Relaxed structures from a DFT study of the C54 TiSi2(001) / 4 atomic planes of Mo2N (fcc metal with ordered N in half of its octahedral holes)(001) / C54 TiSi2(001) junction

They can include metastable forms and reference structures, such as a clean host or a free molecule. Learned potentials proposed many of the starting structures, and made any amorphous part.

One of the parted halves (64 Mo, 32 N, 70 Si and 35 Ti atoms), relaxed in r2SCAN with the first 42 atoms held:
201
Lattice="8.3463 0 0 -4.1159 16.7735 0 0 0 41" pbc="T T F"
Si 0.683 1.227 6.501
Si 3.499 1.17 6.501
Ti 6.264 1.198 6.5
Si -0.666 3.566 6.501
Ti 2.099 3.594 6.5
Si 4.864 3.623 6.501
Si 0.699 6.019 6.501
Si 3.515 5.962 6.501
Ti 6.28 5.991 6.5
Si -0.65 8.358 6.501
Ti 2.115 8.387 6.5
Si 4.88 8.415 6.501
Ti -2.05 10.783 6.5
Si 0.715 10.811 6.501
Si 3.531 10.754 6.501
Si -0.634 13.151 6.501
Ti 2.132 13.179 6.5
Si 4.897 13.208 6.501
Si 3.548 15.547 6.501
Ti -2.033 15.575 6.5
Si 0.732 15.604 6.501
Ti 0 0 8.628
Si 2.765 0.029 8.627
Si 1.416 2.368 8.627
Ti 4.181 2.396 8.628
Si 6.946 2.425 8.627
Ti 0.016 4.792 8.628
Si 2.781 4.821 8.627
Si 5.598 4.764 8.627
Si -1.384 7.217 8.627
Si 1.433 7.16 8.627
Ti 4.198 7.189 8.628
Ti 0.033 9.585 8.628
Si 2.798 9.613 8.627
Si 5.614 9.556 8.627
Si -1.367 12.01 8.627
Si 1.449 11.953 8.627
Ti 4.214 11.981 8.628
Si -2.716 14.349 8.627
Ti 0.049 14.377 8.628
Si 2.814 14.406 8.627
Si 1.465 16.745 8.627
Ti 4.177 0.007 10.744
Ti 4.19 4.79 10.744
Si 6.958 4.838 10.744
Si -2.708 16.733 10.746
Si 6.942 0.046 10.759
Ti 0.013 2.399 10.768
Si 2.771 2.438 10.764
Si 5.598 2.359 10.761
Si 1.429 4.75 10.765
Ti 0.032 7.202 10.776
Si 2.767 7.221 10.773
Si 5.613 7.155 10.755
Si -1.374 9.643 10.768
Si 1.461 9.554 10.805
Ti 4.194 9.571 10.757
Si -2.728 11.937 10.752
Ti 0.038 11.981 10.785
Si 2.79 12.004 10.811
Si 1.47 14.335 10.779
Si -1.36 14.424 10.762
Ti 4.217 14.369 10.779
Si 4.828 10.809 12.837
Ti 2.122 1.16 12.869
Si 4.852 1.244 12.884
Si 7.688 1.164 12.885
Si 3.539 3.548 12.886
Si 0.711 3.62 12.89
Ti 6.273 3.626 12.864
Si -0.649 5.946 12.86
Ti 2.127 5.952 12.92
Si 4.861 6.029 12.86
Si 3.512 8.328 12.906
Si 0.679 8.45 12.941
Ti 6.276 8.4 12.872
Ti -2.018 13.17 12.862
Si 0.714 13.234 12.935
Si 3.532 13.162 12.931
Si -0.585 15.54 12.874
Si -3.432 15.622 12.873
Ti 2.137 15.619 12.901
Si -0.642 10.74 12.952
Ti 2.061 10.788 13.051
Si 4.889 8.245 14.936
Ti -2.239 10.887 14.921
Si 0.772 1.418 15.007
Si 3.508 1.397 15.016
Si -0.71 3.359 14.988
Si 4.913 3.369 14.997
Ti 6.289 5.725 14.996
Si -0.709 8.104 14.987
Si -0.646 13.433 15
Si 5.01 13.464 14.956
Ti -2.003 15.836 15.032
Ti 6.277 1.024 15.076
Ti 2.135 3.771 15.084
Si 0.635 6.05 15.075
Si 3.669 6.071 15.072
Ti 2.125 8.347 15.143
Ti 2.135 13.144 15.142
Si 0.707 15.48 15.075
Si 3.587 15.479 15.056
Si 3.6 10.753 15.16
Si 0.282 10.811 15.445
Mo 4.213 0.149 17.114
Mo 0.05 0.157 17.056
Mo 0.045 4.544 17.081
Mo 4.266 4.568 17.127
Mo 4.305 12.479 17.063
N 2.132 0.013 17.203
N 6.305 0.375 17.201
N 2.152 4.279 17.171
N 6.324 4.651 17.198
Mo 2.173 6.429 17.205
N 2.19 8.559 17.182
Mo 2.08 10.71 17.239
N 2.231 12.852 17.216
Mo 2.128 2.182 17.299
Mo 6.327 2.511 17.302
Mo 0.092 8.696 17.327
Mo 4.289 8.823 17.289
Mo 2.217 14.953 17.297
Mo 6.399 6.747 17.415
N -2.009 8.732 17.377
N -2.008 12.675 17.411
Mo 0.096 12.746 17.354
Mo -2.083 14.677 17.392
Mo -1.756 10.694 17.536
Mo 0.058 2.338 19.045
Mo 4.238 2.34 19.042
Mo 0.073 6.55 19.102
Mo 4.29 6.58 19.081
Mo 0.09 14.885 19.085
Mo 4.288 14.905 19.118
Mo 2.155 4.377 19.237
Mo 4.298 10.681 19.185
Mo 2.12 0.224 19.274
Mo 6.321 0.208 19.275
Mo 6.32 4.376 19.261
N 2.178 6.499 19.324
Mo 2.182 8.592 19.252
Mo 0.149 10.736 19.259
Mo 2.2 12.835 19.296
N 2.15 2.313 19.419
N 6.321 2.288 19.418
Mo -1.988 8.604 19.431
N 2.222 10.714 19.372
Mo -1.974 12.809 19.448
N 2.184 14.9 19.423
N 6.344 6.463 19.502
N -1.971 14.928 19.498
N -2.001 10.705 19.61
N 0.066 2.314 21.212
N 4.237 2.311 21.208
N 4.254 6.493 21.249
N 0.088 6.491 21.263
N 0.113 14.912 21.262
N 4.279 14.907 21.281
Mo 0.053 0.229 21.364
Mo 4.238 0.231 21.365
Mo 0.089 4.392 21.371
Mo 4.236 4.394 21.355
Mo 0.125 8.588 21.438
Mo 4.245 8.591 21.433
N 0.105 10.703 21.362
N 4.273 10.71 21.351
Mo 0.129 12.825 21.429
Mo 2.174 6.486 21.531
Mo 4.263 12.823 21.469
Mo 2.153 2.307 21.561
Mo 6.325 2.284 21.56
Mo 6.343 6.473 21.601
Mo 2.195 10.707 21.589
Mo -1.973 14.923 21.615
Mo 2.193 14.91 21.588
Mo -1.99 10.71 21.684
Mo 2.142 0.224 23.232
Mo 6.321 0.225 23.227
Mo 2.16 4.404 23.201
Mo 6.337 4.403 23.212
Mo -1.997 8.582 23.25
Mo 2.185 8.587 23.239
Mo 0.067 2.318 23.27
Mo 4.239 2.315 23.266
Mo 0.1 6.505 23.301
Mo 4.243 6.501 23.293
Mo -1.985 12.811 23.274
Mo 2.201 12.802 23.264
Mo 0.117 14.899 23.311
Mo 4.278 14.89 23.324
Mo 0.129 10.694 23.368
Mo 4.249 10.698 23.371
N 0.059 0.222 23.593
N 4.233 0.224 23.597
N 0.076 4.408 23.596
N 4.248 4.408 23.583
N 0.094 8.597 23.65
N 0.106 12.799 23.641
N 4.267 8.595 23.651
N 4.28 12.796 23.687

One of the parted halves (70 Si and 35 Ti atoms), relaxed in r2SCAN with the first 42 atoms held:
105
Lattice="8.3463 0 0 -4.1159 16.7735 0 0 0 41" pbc="T T F"
Si 3.499 1.139 32.059
Si 0.683 1.196 32.059
Ti 6.264 1.168 32.058
Si -0.666 3.535 32.059
Ti 2.099 3.564 32.058
Si 4.864 3.592 32.059
Si 3.515 5.932 32.059
Si 0.699 5.989 32.059
Ti 6.28 5.96 32.058
Si -0.65 8.328 32.059
Ti 2.115 8.356 32.058
Si 4.88 8.385 32.059
Si 3.531 10.724 32.059
Ti -2.05 10.753 32.058
Si 0.715 10.781 32.059
Si -0.634 13.12 32.059
Ti 2.132 13.149 32.058
Si 4.897 13.177 32.059
Ti -2.033 15.545 32.058
Si 3.548 15.517 32.059
Si 0.732 15.574 32.059
Si 1.416 2.337 34.185
Ti 4.181 2.366 34.186
Si 6.946 2.394 34.185
Si 5.598 4.734 34.185
Ti 0.016 4.762 34.186
Si 2.781 4.791 34.185
Si 1.433 7.13 34.185
Si -1.384 7.187 34.185
Ti 4.198 7.158 34.186
Si 5.614 9.526 34.185
Ti 0.033 9.555 34.186
Si 2.798 9.583 34.185
Si 1.449 11.922 34.185
Si -1.367 11.979 34.185
Ti 4.214 11.951 34.186
Si -2.716 14.318 34.185
Ti 0.049 14.347 34.186
Si 2.814 14.375 34.185
Si 1.465 16.715 34.185
Ti 4.23 16.743 34.186
Si -1.351 16.772 34.185
Si 1.582 2.344 25.681
Ti 4.182 2.372 25.724
Si 6.783 2.391 25.681
Si 5.761 4.746 25.682
Ti 0.017 4.766 25.724
Si 2.619 4.789 25.681
Si 1.593 7.135 25.678
Si -1.541 7.18 25.678
Ti 4.199 7.159 25.728
Si 5.779 9.528 25.681
Ti 0.033 9.553 25.722
Si 2.632 9.574 25.683
Si 1.612 11.929 25.679
Ti 4.215 11.949 25.726
Si -1.527 11.972 25.679
Si -2.549 14.326 25.68
Ti 0.05 14.351 25.722
Si 2.649 14.372 25.681
Si 1.628 16.726 25.678
Ti 4.232 16.747 25.726
Si -1.511 16.767 25.678
Ti 0.009 2.364 27.729
Ti 4.19 4.764 27.732
Ti 0.025 7.157 27.733
Ti 4.206 9.554 27.73
Ti 0.042 11.95 27.731
Ti 4.223 14.346 27.728
Ti 0.058 16.744 27.73
Si 5.58 2.348 27.824
Si 2.783 2.386 27.824
Si 1.415 4.743 27.823
Si 6.966 4.78 27.824
Si 5.599 7.139 27.823
Si 2.798 7.178 27.823
Si 1.43 9.535 27.824
Si -1.364 9.572 27.824
Si -2.731 11.931 27.823
Si 2.814 11.97 27.823
Si 1.447 14.329 27.823
Si -1.348 14.367 27.824
Si -2.715 16.724 27.822
Si 2.832 16.762 27.823
Si 7.687 1.139 29.92
Ti 2.091 1.168 29.935
Si 4.842 1.196 29.92
Si 3.522 3.536 29.921
Si 0.676 3.592 29.919
Ti 6.272 3.564 29.936
Si -0.644 5.933 29.921
Ti 2.107 5.96 29.935
Si 4.858 5.99 29.92
Si 3.538 8.328 29.92
Si 0.693 8.384 29.92
Ti 6.288 8.357 29.936
Si -0.628 10.725 29.92
Ti 2.123 10.753 29.935
Si 4.874 10.782 29.92
Ti -2.041 13.149 29.935
Si 3.555 13.121 29.92
Si 0.709 13.177 29.92
Si -0.611 15.518 29.92
Ti 2.14 15.546 29.935
Si -3.456 15.574 29.919
